Relaxed point defects in HfWTc2 (Fm-3m)

Each is one defect in a periodic cell, named by the atoms that it adds and removes. Nearby atoms may have rearranged, and its site needn't be the most stable one. Unless it was free, the lattice is the bulk crystal's, which may come from another functional.

One Hf vacancy (Hf15Tc32W16), relaxed in r2SCAN:
63
Lattice="-6.3461 6.3461 -6.3461 6.3461 6.3461 -6.3461 6.3461 -6.3461 -6.3461" pbc="T T T"
Tc 4.756 4.756 -14.277
Hf 3.16 3.16 -12.692
W 6.346 3.173 -12.692
W 3.173 6.346 -12.692
Tc 1.561 1.561 -11.131
Tc 4.761 1.59 -11.102
Tc 7.931 1.59 -11.102
Tc 1.59 4.761 -11.102
Tc 4.756 4.756 -11.108
Tc 1.59 7.931 -11.102
W 0 0 -9.597
Hf 3.16 0 -9.533
W 6.346 0 -9.519
Hf 9.533 0 -9.533
Hf 0 3.16 -9.533
W 3.173 3.173 -9.519
Hf 6.346 3.187 -9.506
W 0 6.346 -9.519
Hf 3.187 6.346 -9.506
Hf 0 9.533 -9.533
Tc 1.59 -1.59 -7.931
Tc 4.756 -1.585 -7.936
Tc 7.936 -1.585 -7.936
Tc -1.59 1.59 -7.931
Tc 1.59 1.59 -7.931
Tc 4.756 1.585 -7.936
Tc 7.936 1.585 -7.936
Tc -1.585 4.756 -7.936
Tc 1.585 4.756 -7.936
Tc 4.785 4.785 -7.907
Tc -1.585 7.936 -7.936
Tc 1.585 7.936 -7.936
W 6.346 -3.251 -6.346
Hf 3.187 -3.187 -6.346
Hf 0 0 -6.346
W 3.173 0 -6.346
Hf 6.346 0 -6.346
Hf -3.187 3.187 -6.346
W 0 3.173 -6.346
Hf 3.187 3.187 -6.346
W 6.346 3.251 -6.346
W -3.251 6.346 -6.346
Hf 0 6.346 -6.346
W 3.251 6.346 -6.346
Tc 4.785 -4.785 -4.785
Tc 1.59 -1.59 -4.761
Tc 4.756 -1.585 -4.756
Tc -1.59 1.59 -4.761
Tc 1.59 1.59 -4.761
Tc 4.756 1.585 -4.756
Tc -4.785 4.785 -4.785
Tc -1.585 4.756 -4.756
Tc 1.585 4.756 -4.756
Tc 4.785 4.785 -4.785
W 3.173 -3.173 -3.173
Hf 3.16 0 -3.16
W -3.173 3.173 -3.173
Hf 0 3.16 -3.16
W 3.173 3.173 -3.173
W 0 0 -3.095
Tc 1.561 -1.561 -1.561
Tc -1.561 1.561 -1.561
Tc 1.561 1.561 -1.561

One W vacancy (Hf16Tc32W15), relaxed in r2SCAN:
63
Lattice="-6.3461 6.3461 -6.3461 6.3461 6.3461 -6.3461 6.3461 -6.3461 -6.3461" pbc="T T T"
W 6.308 6.308 -15.917
Tc 4.759 1.59 -14.277
Tc 7.935 1.59 -14.281
Tc 1.591 4.759 -14.277
Tc 4.769 4.768 -14.283
Tc 7.937 4.752 -14.283
Tc 1.591 7.935 -14.281
Tc 4.752 7.937 -14.283
W 3.169 0.007 -12.66
Hf 6.337 0.025 -12.682
W 0.007 3.168 -12.66
Hf 3.183 3.183 -12.692
W 6.348 3.204 -12.693
Hf 9.529 3.152 -12.685
Hf 0.026 6.336 -12.682
W 3.204 6.347 -12.693
Hf 3.152 9.529 -12.685
Tc 1.586 -1.578 -11.097
Tc 4.737 -1.564 -11.083
Tc -1.577 1.585 -11.097
Tc 1.576 1.576 -11.138
Tc 4.758 1.584 -11.104
Tc 7.932 1.59 -11.104
Tc -1.564 4.737 -11.083
Tc 1.585 4.758 -11.104
Tc 4.79 4.79 -11.136
Tc 1.591 7.931 -11.104
Tc 3.212 3.212 -9.558
Hf 6.339 -3.163 -9.498
W 3.171 -3.147 -9.517
W 6.315 0.007 -9.514
Hf 9.498 -0.007 -9.529
W -3.147 3.171 -9.517
Hf 6.346 3.183 -9.529
Hf -3.163 6.339 -9.498
W 0.007 6.314 -9.514
Hf 3.183 6.346 -9.529
Hf -0.007 9.498 -9.529
Hf 3.061 0.144 -9.407
Hf 0.145 3.061 -9.407
Tc 4.752 -1.578 -7.931
Tc 4.792 1.576 -7.922
Tc -1.577 4.751 -7.931
Tc 1.576 4.792 -7.922
Tc 4.758 4.758 -7.93
Tc 7.932 4.759 -7.936
Tc 4.759 7.931 -7.936
Hf 0.119 0.118 -6.464
Hf 3.061 3.061 -6.49
W 6.315 3.168 -6.353
W 3.169 6.314 -6.353
Hf 6.337 6.336 -6.371
W 3.225 -0.038 -6.308
W -0.038 3.225 -6.308
Tc 1.591 -1.578 -4.768
Tc -1.577 1.591 -4.768
Tc 1.591 1.59 -4.752
Tc 4.752 1.585 -4.768
Tc 4.737 4.737 -4.782
Tc 1.586 4.751 -4.768
W 0.002 0.001 -3.203
W 3.171 3.171 -3.199
Tc 1.589 1.589 -1.59

One Tc vacancy (Hf16Tc31W16), relaxed in r2SCAN:
63
Lattice="-6.3461 6.3461 -6.3461 6.3461 6.3461 -6.3461 6.3461 -6.3461 -6.3461" pbc="T T T"
Tc 4.767 4.767 -17.448
W 3.17 3.17 -15.84
W 6.308 6.308 -15.827
Tc 4.752 1.583 -14.271
Tc 4.739 4.739 -14.259
Tc 1.583 4.752 -14.271
W 9.545 0.003 -12.689
W 6.321 3.17 -12.689
Hf 9.499 3.181 -12.7
W 3.17 6.321 -12.689
Hf 6.338 6.338 -12.672
W 0.003 9.545 -12.689
Hf 3.181 9.499 -12.7
Hf 0.107 0.107 -12.585
Hf 3.066 3.066 -12.585
Tc 4.752 -1.579 -11.11
Tc 4.771 1.587 -11.106
Tc 7.933 1.587 -11.106
Tc 11.094 1.587 -11.106
Tc -1.579 4.752 -11.11
Tc 1.587 4.771 -11.106
Tc 4.752 4.752 -11.102
Tc 1.587 7.933 -11.106
Tc 1.587 11.094 -11.106
Hf 3.066 0.107 -9.626
Hf 0.107 3.066 -9.626
W 3.17 -3.148 -9.522
W 6.321 0.003 -9.522
Hf 9.499 -0.008 -9.511
W -3.148 3.17 -9.522
W 3.211 3.211 -9.481
Hf 6.367 3.181 -9.511
W 0.003 6.321 -9.522
Hf 3.181 6.367 -9.511
Hf -0.008 9.499 -9.511
Tc 4.739 -1.566 -7.953
Tc -1.566 4.739 -7.953
Tc 4.767 -4.756 -7.925
Tc 1.583 -1.579 -7.94
Tc -1.579 1.583 -7.94
Tc 1.587 1.587 -7.921
Tc 4.752 1.59 -7.94
Tc 7.933 1.587 -7.933
Tc -4.756 4.767 -7.925
Tc 1.59 4.752 -7.94
Tc 4.78 4.78 -7.912
Tc 1.587 7.933 -7.933
W 6.308 -3.135 -6.384
W 3.17 0.003 -6.372
Hf 6.338 0.021 -6.354
W 0.003 3.17 -6.372
W -3.135 6.308 -6.384
Hf 0.021 6.338 -6.354
Hf 3.181 3.181 -6.326
Tc 1.587 -1.587 -4.76
Tc -1.587 1.587 -4.76
Tc 1.587 1.587 -4.76
Tc 4.76 1.587 -4.76
Tc 1.587 4.76 -4.76
Hf 3.181 -0.008 -3.194
Hf -0.008 3.181 -3.194
W 0.003 0.003 -3.148
Tc 1.587 1.587 -1.598
